Relaxed surfaces of MgTi3N4 (Cmmm)

Miller indices refer to the conventional cell with roughly a = 6.0 Å, b = 8.5 Å, c = 3.0 Å. A slab's termination, or an adsorbate's site, needn't be the most stable one. Unless it was free, the lattice is the bulk crystal's, which may come from another functional.

A (201) slab with C added as an adsorbate (CMg4N16Ti12), relaxed in RPBE with the first 16 atoms held:
33
Lattice="6.066 0 0 0.0045 6.066 0 0 0 21.2132" pbc="T T F"
Mg 1.482 1.481 6.063
N 3.064 3.061 6.124
N 6.031 3.061 6.136
N 3.065 6.029 6.136
N 6.009 6.004 6.057
Ti 4.52 1.529 6.289
Ti 1.532 4.519 6.289
Ti 4.583 4.579 6.276
N 4.531 4.528 8.22
Ti 2.981 0.056 8.339
N 1.527 1.526 8.302
N 4.546 1.518 8.256
Ti 0.058 2.98 8.339
Ti 3.021 3.019 8.28
N 1.521 4.545 8.256
Mg 6.067 6.062 8.294
Ti 4.497 1.577 10.379
N 3.033 3.03 10.41
Ti 1.58 4.495 10.38
Mg 4.578 4.575 10.431
N 0.029 0.029 10.481
N 3.039 0.011 10.465
Ti 1.481 1.48 10.528
N 0.013 3.038 10.465
N 1.534 1.534 12.442
Ti 6.041 3.121 12.506
Ti 3.126 6.04 12.506
Ti 0.029 0.027 12.563
N 4.563 1.481 12.567
N 1.484 4.562 12.566
N 4.606 4.603 12.683
Mg 3.078 3.076 12.75
C 1.373 1.373 13.751
